Relaxed structures from a DFT study of the aqueous equilibrium [Fe(H2O)6]³⁺ + C7H5N2⁻ ⇌ [Fe(C7H6N2)(OH)(H2O)4]²⁺ + H2O; ligand, in any protonation state: benzimidazole

They can include metastable forms and fragments. Learned potentials proposed many of the starting structures.

A dissolved species (7 C, 1 Fe, 15 H, 2 N and 5 O atoms, charge +2, sextet), relaxed in B3LYP-D4 in a continuum of water:
30
pbc="F F F"
Fe 0.428 -1.334 1.204
C 0.604 2.201 -1.271
C 0.135 3.018 -2.302
C -0.996 2.573 -2.985
C -1.629 1.357 -2.646
C -1.156 0.546 -1.616
C -0.02 0.983 -0.921
N 0.697 0.419 0.138
C 1.696 1.256 0.404
N 1.68 2.327 -0.405
H 0.633 3.955 -2.557
H -1.401 3.177 -3.8
H -2.513 1.044 -3.206
H -1.653 -0.39 -1.362
H 2.445 1.109 1.18
O 2.21 -1.727 1.409
O -0.155 -3.12 2.242
O -1.707 -1.019 1.279
O 0.148 -2.447 -0.574
O 0.301 -0.287 3.045
H 2.351 3.093 -0.377
H 2.515 -2.345 2.093
H 0.26 -3.939 1.922
H -1.107 -3.305 2.295
H -2.242 -1.503 0.629
H -1.998 -0.093 1.219
H 0.725 -2.198 -1.317
H -0.752 -2.486 -0.939
H -0.523 -0.387 3.552
H 1.025 -0.479 3.666

A dissolved species (7 C, 1 Fe, 13 H, 2 N and 4 O atoms, charge +2, sextet), relaxed in B3LYP-D4 in a continuum of water:
27
pbc="F F F"
Fe 1.348 0.889 1.274
C -0.549 -1.676 -1.519
C -1.684 -2.076 -2.228
C -2.848 -1.341 -2.005
C -2.874 -0.249 -1.11
C -1.739 0.147 -0.405
C -0.567 -0.588 -0.621
N 0.715 -0.456 -0.084
C 1.463 -1.415 -0.631
N 0.752 -2.16 -1.488
H -1.656 -2.92 -2.919
H -3.762 -1.616 -2.536
H -3.808 0.299 -0.968
H -1.755 0.994 0.282
H 2.518 -1.584 -0.42
O 2.408 1.899 -0.235
O -0.054 0.242 2.702
O 2.809 0.341 2.182
O 0.359 2.654 1.531
H 1.886 2.316 -0.943
H 0.108 -0.65 3.055
H -0.061 2.866 2.383
H 3.072 0.726 3.035
H 1.119 -2.95 -2.019
H 3.052 2.566 0.057
H -0.993 0.266 2.445
H 0.744 3.476 1.181

A dissolved species (7 C, 1 Fe, 15 H, 2 N and 5 O atoms, charge +2, sextet), relaxed in B3LYP-D4 in a continuum of water:
30
pbc="F F F"
Fe 0.96 0.557 1.444
C -0.14 -0.865 -2.488
C -1.042 -1.396 -3.413
C -2.318 -1.695 -2.939
C -2.673 -1.474 -1.591
C -1.769 -0.943 -0.672
C -0.483 -0.633 -1.137
N 0.639 -0.108 -0.49
C 1.601 -0.035 -1.408
N 1.183 -0.47 -2.606
H -0.756 -1.567 -4.452
H -3.059 -2.113 -3.625
H -3.682 -1.726 -1.259
H -2.051 -0.782 0.368
H 2.61 0.33 -1.226
O -1.027 1.372 1.599
O 0.925 1.125 3.513
O 2.758 0.185 1.511
O 1.314 2.557 0.823
O 0.261 -1.288 2.206
H 2.238 2.852 0.889
H 0.367 1.884 3.752
H -0.087 -1.256 3.114
H -1.67 0.807 2.058
H 3.397 0.823 1.869
H 1.755 -0.501 -3.449
H 0.776 3.25 1.242
H 1.797 1.295 3.907
H -0.371 -1.82 1.694
H -1.455 1.637 0.767

A dissolved species (7 C, 1 Fe, 15 H, 2 N and 5 O atoms, charge +2, sextet), relaxed in B3LYP-D4 in a continuum of water:
30
pbc="F F F"
Fe -0.922 -1.498 -0.263
C 0.059 2.667 0.295
C 0.909 3.694 0.71
C 2.146 3.31 1.226
C 2.513 1.95 1.322
C 1.66 0.929 0.908
C 0.414 1.303 0.385
N -0.65 0.546 -0.111
C -1.591 1.413 -0.477
N -1.214 2.681 -0.255
H 0.615 4.742 0.632
H 2.846 4.077 1.565
H 3.492 1.692 1.733
H 1.951 -0.118 0.987
H -2.555 1.146 -0.906
O -2.593 -1.566 0.503
O -1.665 -1.344 -2.233
O 0.986 -1.636 -1.277
O -0.892 -3.628 -0.629
O 0.102 -1.915 1.519
H -1.778 3.504 -0.462
H -3.084 -2.403 0.509
H -2.494 -1.818 -2.415
H -1.048 -1.583 -2.945
H 1.489 -2.459 -1.156
H 1.636 -0.916 -1.226
H -0.64 -3.893 -1.53
H -0.319 -4.14 -0.034
H 1.002 -2.278 1.456
H -0.375 -2.46 2.168

A dissolved species (7 C, 1 Fe, 15 H, 2 N and 5 O atoms, charge +2, sextet), relaxed in B3LYP-D4 in a continuum of water:
30
pbc="F F F"
Fe -1.26 0.523 1.09
C 1.391 0.191 -2.3
C 2.319 -0.498 -3.084
C 2.685 -1.769 -2.646
C 2.141 -2.326 -1.468
C 1.214 -1.636 -0.69
C 0.839 -0.355 -1.119
N -0.047 0.583 -0.583
C -0.026 1.632 -1.401
N 0.813 1.444 -2.432
H 2.732 -0.058 -3.994
H 3.407 -2.347 -3.226
H 2.453 -3.327 -1.16
H 0.795 -2.077 0.214
H -0.609 2.542 -1.268
O -2.17 0.369 3.051
O 0.447 -0.042 2.287
O -1.67 -1.525 0.911
O -2.807 1.086 0.27
O -0.689 2.467 1.687
H -2.607 -1.779 0.874
H -1.41 3.106 1.816
H -2.44 1.222 3.431
H 1.195 -0.528 1.903
H -3.604 1.258 0.796
H 0.984 2.118 -3.177
H -0.111 2.537 2.465
H -1.24 -2.129 1.54
H 0.236 -0.487 3.124
H -2.96 -0.197 3.088

A dissolved species (7 C, 1 Fe, 13 H, 2 N and 4 O atoms, charge +2, sextet), relaxed in B3LYP-D4 in a continuum of water:
27
pbc="F F F"
Fe 1.336 0.818 1.287
C -0.536 -1.694 -1.57
C -1.663 -2.075 -2.3
C -2.829 -1.346 -2.071
C -2.864 -0.276 -1.149
C -1.736 0.101 -0.423
C -0.562 -0.628 -0.647
N 0.715 -0.508 -0.093
C 1.467 -1.454 -0.656
N 0.765 -2.178 -1.537
H -1.629 -2.902 -3.011
H -3.737 -1.607 -2.618
H -3.8 0.268 -1.003
H -1.76 0.929 0.288
H 2.52 -1.629 -0.438
O 2.404 1.858 -0.203
O -0.08 0.06 2.646
O 2.795 0.312 2.218
O 0.337 2.578 1.528
H 1.878 2.31 -0.885
H 0.074 0.262 3.586
H 0.758 3.421 1.284
H 3.167 0.837 2.948
H 1.137 -2.955 -2.084
H 3.06 2.506 0.108
H -1.016 0.26 2.474
H -0.201 2.733 2.323

A dissolved species (7 C, 1 Fe, 15 H, 2 N and 5 O atoms, charge +2, sextet), relaxed in B3LYP-D4 in a continuum of water:
30
pbc="F F F"
Fe 0.654 1.587 0.327
C 0.162 -2.465 -1.072
C -0.467 -3.713 -1.06
C -1.542 -3.86 -0.185
C -1.967 -2.799 0.644
C -1.335 -1.557 0.629
C -0.253 -1.396 -0.248
N 0.58 -0.304 -0.505
C 1.447 -0.702 -1.433
N 1.236 -1.975 -1.799
H -0.13 -4.526 -1.705
H -2.067 -4.817 -0.139
H -2.814 -2.957 1.316
H -1.67 -0.745 1.273
H 2.237 -0.085 -1.858
O 2.461 1.615 0.667
O -1.453 1.831 -0.075
O 0.318 3.578 1.111
O 0.11 0.923 2.24
O 0.846 2.522 -1.556
H 0.62 3.708 2.026
H 2.88 2.421 1.009
H -0.789 1.118 2.555
H 0.066 3.002 -1.882
H -2.037 1.062 -0.182
H 1.781 -2.483 -2.496
H 0.73 4.29 0.594
H 0.716 1.153 2.965
H 1.605 3.119 -1.662
H -1.925 2.453 0.503

A dissolved species (7 C, 1 Fe, 15 H, 2 N and 5 O atoms, charge +2, sextet), relaxed in B3LYP-D4 in a continuum of water:
30
pbc="F F F"
Fe 0.361 -0.313 1.878
C 0.134 0.848 -2.309
C -0.41 0.727 -3.59
C -1.425 -0.214 -3.75
C -1.875 -1.003 -2.668
C -1.329 -0.878 -1.392
C -0.307 0.067 -1.218
N 0.435 0.43 -0.091
C 1.276 1.38 -0.492
N 1.134 1.661 -1.798
H -0.055 1.341 -4.42
H -1.883 -0.346 -4.733
H -2.673 -1.73 -2.836
H -1.681 -1.488 -0.562
H 2.002 1.884 0.144
O 0.291 -0.913 3.616
O 0.514 1.727 2.5
O 0.275 -2.273 1.111
O 2.482 -0.373 1.839
O -1.75 -0.133 1.773
H 0.715 -2.466 0.266
H 2.905 -0.759 1.053
H 0.393 1.856 3.455
H -0.255 -0.496 4.302
H -2.126 0.551 1.193
H 1.675 2.355 -2.311
H -0.073 2.369 2.066
H 2.887 -0.811 2.607
H -2.187 -0.027 2.635
H 0.549 -2.971 1.73

A dissolved species with 12 outer waters (7 C, 1 Fe, 39 H, 2 N and 17 O atoms, charge +2, sextet), relaxed in B3LYP-D4 in a continuum of water:
66
pbc="F F F"
Fe 0.324 -0.327 -0.169
C -0.696 -1.581 -4.219
C -1.588 -2.082 -5.171
C -2.869 -2.395 -4.721
C -3.24 -2.214 -3.37
C -2.347 -1.713 -2.425
C -1.054 -1.391 -2.864
N 0.057 -0.887 -2.187
C 1.027 -0.785 -3.085
N 0.627 -1.181 -4.308
H -1.291 -2.221 -6.212
H -3.603 -2.79 -5.427
H -4.254 -2.475 -3.058
H -2.638 -1.577 -1.385
H 2.033 -0.425 -2.88
O -1.581 0.495 -0.172
O 0.375 0.269 1.894
O 2.09 -0.979 -0.105
O 1.049 1.573 -0.708
O -0.589 -2.096 0.392
H 1.988 1.658 -0.41
H -0.094 1.115 2.131
H -0.865 -2.144 1.338
H -2.259 0.155 0.464
H 2.796 -0.308 -0.027
H 1.209 -1.186 -5.144
H 0.59 2.386 -0.348
H 1.295 0.349 2.267
H -0.133 -2.958 0.158
H -1.858 1.408 -0.439
O 3.573 -2.106 3.255
H 4.51 -2.251 3.459
H 3.414 -2.588 2.406
O 2.973 -3.263 0.82
H 2.675 -2.385 0.427
H 3.78 -3.505 0.339
O -3.468 2.423 1.926
H -3.566 1.447 1.886
H -3.306 2.687 0.996
O 2.877 0.473 2.858
H 2.963 0.949 3.698
H 3.188 -0.457 3.035
O -3.37 -0.36 1.675
H -2.773 -0.883 2.259
H -4.073 -0.964 1.393
O -2.452 2.989 -0.659
H -1.617 3.475 -0.447
H -2.746 3.296 -1.529
O -0.072 3.759 0.3
H -0.261 3.504 1.233
H 0.486 4.573 0.314
O -0.856 2.554 2.612
H -0.724 2.829 3.532
H -1.841 2.525 2.464
O 1.503 6.002 0.202
H 2.307 5.947 0.744
H 1.057 6.808 0.51
O 0.659 -4.363 -0.151
H 1.564 -4.109 0.158
H 0.748 -4.515 -1.105
O -1.304 -1.61 2.962
H -0.609 -0.919 2.862
H -1.126 -2.08 3.791
O 3.532 1.41 0.38
H 3.451 1.2 1.341
H 4.402 1.814 0.246
